Relaxed crystal structures

ScTe3 (P21/m), relaxed in r2SCAN+D4:
{"group": "P2_1/m", "cell": {"a": 5.999, "b": 3.761, "c": 10.802, "beta": 97.41}, "sites": [["Sc", "2e", 0.2175, 0.25, 0.3474], ["Te", "2e", 0.0664, 0.25, 0.8177], ["Te", "2e", 0.6236, 0.25, 0.8466], ["Te", "2e", 0.7304, 0.25, 0.4454]]}

AlTe3 (P-3m1), relaxed in r2SCAN+D4:
{"group": "P-3m1", "cell": {"a": 4.211, "c": 17.025}, "sites": [["Al", "2c", 0, 0, 0.8262], ["Te", "2d", "1/3", "2/3", 0.1045], ["Te", "2c", 0, 0, 0.6771], ["Te", "2d", "1/3", "2/3", 0.5539]]}

CdTe3 (P-3m1), relaxed in r2SCAN+D4:
{"group": "P-3m1", "cell": {"a": 4.399, "c": 16.236}, "sites": [["Cd", "2c", 0, 0, 0.8462], ["Te", "2d", "1/3", "2/3", 0.0827], ["Te", "2c", 0, 0, 0.6736], ["Te", "2d", "1/3", "2/3", 0.5538]]}

GaTe3 (P-3m1), relaxed in r2SCAN+D4:
{"group": "P-3m1", "cell": {"a": 4.203, "c": 16.938}, "sites": [["Ga", "2c", 0, 0, 0.8293], ["Te", "2d", "1/3", "2/3", 0.1005], ["Te", "2c", 0, 0, 0.6781], ["Te", "2d", "1/3", "2/3", 0.5549]]}

AlTe3 (Ibam), relaxed in r2SCAN+D4:
{"group": "Ibam", "cell": {"a": 23.789, "b": 14.863, "c": 3.963}, "sites": [["Al", "8j", 0.1969, 0.218, 0], ["Te", "8j", 0.2553, 0.3724, 0], ["Te", "8j", 0.0899, 0.2348, 0], ["Te", "8j", 0.0731, 0.9288, 0]]}

ScTe3 (P-3m1), relaxed in r2SCAN+D4:
{"group": "P-3m1", "cell": {"a": 4.217, "c": 16.264}, "sites": [["Sc", "2d", "1/3", "2/3", 0.1992], ["Te", "2d", "1/3", "2/3", 0.892], ["Te", "2c", 0, 0, 0.6901], ["Te", "2d", "1/3", "2/3", 0.5538]]}

ScTe3 (P3m1), relaxed in r2SCAN+D4:
{"group": "P3m1", "cell": {"a": 4.173, "c": 24.916}, "sites": [["Te", "1a", 0, 0, 0.0737], ["Sc", "1b", "1/3", "2/3", 0.1342], ["Te", "1c", "2/3", "1/3", 0.2074], ["Te", "1a", 0, 0, 0.2989], ["Te", "1b", "1/3", "2/3", 0.422], ["Sc", "1c", "2/3", "1/3", 0.4839], ["Te", "1a", 0, 0, 0.5554], ["Te", "1b", "1/3", "2/3", 0.6464], ["Te", "1c", "2/3", "1/3", 0.7176], ["Te", "1a", 0, 0, 0.8064], ["Sc", "1b", "1/3", "2/3", 0.8796], ["Te", "1c", "2/3", "1/3", 0.94]]}

LuTe3 (P21/m), relaxed in r2SCAN+D4:
{"group": "P2_1/m", "cell": {"a": 7.651, "b": 4.163, "c": 25.289, "beta": 91.17}, "sites": [["Te", "2e", 0.2645, 0.25, 0.0049], ["Te", "2e", 0.8759, 0.25, 0.0744], ["Te", "2e", 0.4067, 0.75, 0.0832], ["Te", "2e", 0.7082, 0.25, 0.1688], ["Te", "2e", 0.1708, 0.75, 0.1661], ["Lu", "2e", 0.3639, 0.25, 0.2292], ["Te", "2e", 0.0588, 0.25, 0.2968], ["Te", "2e", 0.5549, 0.75, 0.2948], ["Lu", "2e", 0.7368, 0.25, 0.3705], ["Lu", "2e", 0.2308, 0.75, 0.3708], ["Te", "2e", 0.4157, 0.25, 0.4333], ["Te", "2e", 0.9085, 0.75, 0.4334]]}

HoTe3 (P21), relaxed in r2SCAN+D4:
{"group": "P2_1", "cell": {"a": 7.748, "b": 4.357, "c": 24.443, "beta": 90.63}, "sites": [["Te", "2a", 0.2441, 0.1784, 0.0099], ["Te", "2a", 0.8386, 0.2851, 0.074], ["Te", "2a", 0.4368, 0.8532, 0.094], ["Te", "2a", 0.7128, 0.5528, 0.174], ["Te", "2a", 0.1724, 0.6941, 0.1648], ["Ho", "2a", 0.396, 0.19, 0.2156], ["Te", "2a", 0.0876, 0.2196, 0.2945], ["Te", "2a", 0.5684, 0.7171, 0.2934], ["Ho", "2a", 0.7598, 0.2197, 0.3682], ["Ho", "2a", 0.2419, 0.7167, 0.3706], ["Te", "2a", 0.4314, 0.2166, 0.4324], ["Te", "2a", 0.9155, 0.7195, 0.4342]]}

HoTe3 (P-3m1), relaxed in r2SCAN+D4:
{"group": "P-3m1", "cell": {"a": 4.354, "c": 16.526}, "sites": [["Ho", "2d", "1/3", "2/3", 0.2017], ["Te", "2d", "1/3", "2/3", 0.8932], ["Te", "2c", 0, 0, 0.6818], ["Te", "2d", "1/3", "2/3", 0.5506]]}

LuTe3 (P21), relaxed in r2SCAN+D4:
{"group": "P2_1", "cell": {"a": 7.392, "b": 4.327, "c": 59.286, "beta": 89.76}, "sites": [["Te", "2a", 0.242, -0.2342, -0.0003], ["Te", "2a", 0.9996, 0.033, 0.0317], ["Te", "2a", 0.5123, 0.5114, 0.0431], ["Te", "2a", 0.7635, 0.3283, 0.0743], ["Te", "2a", 0.2491, 0.7168, 0.0741], ["Lu", "2a", 0.4281, 0.2207, 0.1037], ["Te", "2a", 0.0702, 0.2126, 0.1289], ["Te", "2a", 0.577, 0.7228, 0.1326], ["Lu", "2a", 0.228, 0.7137, 0.155], ["Te", "2a", 0.4092, 0.2148, 0.1887], ["Te", "2a", 0.9097, 0.7146, 0.1896], ["Lu", "2a", 0.0763, 0.2142, 0.2182], ["Lu", "2a", 0.5741, 0.7148, 0.2174], ["Te", "2a", 0.7369, 0.2165, 0.2478], ["Te", "2a", 0.2453, 0.7123, 0.2477], ["Lu", "2a", 0.9166, 0.7136, 0.2786], ["Te", "2a", 0.0858, 0.2086, 0.3052], ["Te", "2a", 0.5869, 0.736, 0.3059], ["Te", "2a", 0.7841, 0.0828, 0.3374], ["Te", "2a", 0.2813, 0.6523, 0.3486], ["Te", "2a", 0.4743, 0.0756, 0.3752], ["Te", "2a", 0.9603, 0.6052, 0.3732], ["Te", "2a", 0.0899, 0.258, 0.4142], ["Te", "2a", 0.5917, 0.7293, 0.4142], ["Lu", "2a", 0.7615, 0.23, 0.4452], ["Lu", "2a", 0.2519, 0.7453, 0.4448], ["Te", "2a", 0.4197, 0.2522, 0.471], ["Te", "2a", 0.916, 0.7399, 0.472]]}

LuTe3 (P-1), relaxed in r2SCAN+D4:
{"group": "P-1", "cell": {"a": 7.599, "b": 4.292, "c": 24.936, "alpha": 90.28, "beta": 92.21, "gamma": 90.12}, "sites": [["Te", "2i", 0.2575, 0.2134, -0.0001], ["Te", "2i", 0.886, 0.2486, 0.0776], ["Te", "2i", 0.4168, 0.7461, 0.0811], ["Te", "2i", 0.6747, 0.435, 0.1591], ["Te", "2i", 0.1765, 0.7395, 0.1651], ["Lu", "2i", 0.3556, 0.2381, 0.2316], ["Te", "2i", 0.0465, 0.2418, 0.2944], ["Te", "2i", 0.5541, 0.7428, 0.293], ["Lu", "2i", 0.734, 0.2448, 0.3713], ["Lu", "2i", 0.2249, 0.7434, 0.3698], ["Te", "2i", 0.4091, 0.2453, 0.4307], ["Te", "2i", 0.9055, 0.7467, 0.4329]]}

LuTe3 (P-1), relaxed in r2SCAN+D4:
{"group": "P-1", "cell": {"a": 7.609, "b": 4.292, "c": 25.329, "alpha": 90.29, "beta": 98.18, "gamma": 90.1}, "sites": [["Te", "2i", 0.258, 0.2155, 0], ["Te", "2i", 0.9111, 0.2494, 0.0771], ["Te", "2i", 0.4442, 0.7466, 0.0806], ["Te", "2i", 0.7289, 0.4354, 0.1581], ["Te", "2i", 0.2324, 0.7411, 0.1639], ["Lu", "2i", 0.4336, 0.2396, 0.2302], ["Te", "2i", 0.1462, 0.2428, 0.2923], ["Te", "2i", 0.6534, 0.744, 0.2909], ["Lu", "2i", 0.8605, 0.2461, 0.3689], ["Lu", "2i", 0.3507, 0.7446, 0.3673], ["Te", "2i", 0.5559, 0.2465, 0.4277], ["Te", "2i", 0.0535, 0.748, 0.4299]]}

LuTe3 (P-1), relaxed in r2SCAN+rVV10:
{"group": "P-1", "cell": {"a": 7.559, "b": 4.272, "c": 24.842, "alpha": 90.32, "beta": 92.21, "gamma": 90.11}, "sites": [["Te", "2i", 0.2567, 0.2163, 0.0001], ["Te", "2i", 0.8889, 0.2478, 0.0782], ["Te", "2i", 0.4173, 0.7484, 0.0815], ["Te", "2i", 0.6771, 0.4362, 0.1605], ["Te", "2i", 0.1756, 0.7389, 0.166], ["Lu", "2i", 0.358, 0.2377, 0.2321], ["Te", "2i", 0.0461, 0.2424, 0.2951], ["Te", "2i", 0.5559, 0.743, 0.2944], ["Lu", "2i", 0.7346, 0.2456, 0.3725], ["Lu", "2i", 0.2254, 0.7442, 0.3706], ["Te", "2i", 0.4091, 0.2464, 0.4325], ["Te", "2i", 0.9067, 0.7478, 0.4347]]}

LuTe3 (P21/c), relaxed in r2SCAN+rVV10:
{"group": "P2_1/a", "cell": {"a": 15.169, "b": 4.279, "c": 24.774, "beta": 92.57}, "sites": [["Te", "4e", 0.88, 0.236, 0.0004], ["Te", "4e", 0.1903, 0.2438, 0.0783], ["Te", "4e", 0.9577, 0.7517, 0.0819], ["Te", "4e", 0.0881, 0.4314, 0.1611], ["Te", "4e", 0.836, 0.7486, 0.165], ["Lu", "4e", 0.9255, 0.246, 0.2324], ["Te", "4e", 0.7702, 0.2484, 0.2941], ["Te", "4e", 0.026, 0.7484, 0.2933], ["Lu", "4e", 0.1158, 0.2506, 0.3723], ["Lu", "4e", 0.8608, 0.748, 0.3702], ["Te", "4e", 0.9535, 0.2477, 0.4316], ["Te", "4e", 0.2025, 0.7506, 0.4343]]}

LuTe3 (P21), relaxed in r2SCAN+rVV10:
{"group": "P2_1", "cell": {"a": 7.431, "b": 4.252, "c": 25.343, "beta": 90.6}, "sites": [["Te", "2a", 0.2537, 0.0672, 0.0016], ["Te", "2a", 0.9216, 0.245, 0.0795], ["Te", "2a", 0.452, 0.6825, 0.0857], ["Te", "2a", 0.7215, 0.4954, 0.1659], ["Te", "2a", 0.2104, 0.8265, 0.1693], ["Lu", "2a", 0.3939, 0.3217, 0.2331], ["Te", "2a", 0.0735, 0.3174, 0.299], ["Te", "2a", 0.5793, 0.8245, 0.2985], ["Lu", "2a", 0.7514, 0.3222, 0.3738], ["Lu", "2a", 0.2435, 0.8195, 0.3722], ["Te", "2a", 0.4194, 0.3196, 0.4354], ["Te", "2a", 0.9163, 0.8217, 0.4366]]}
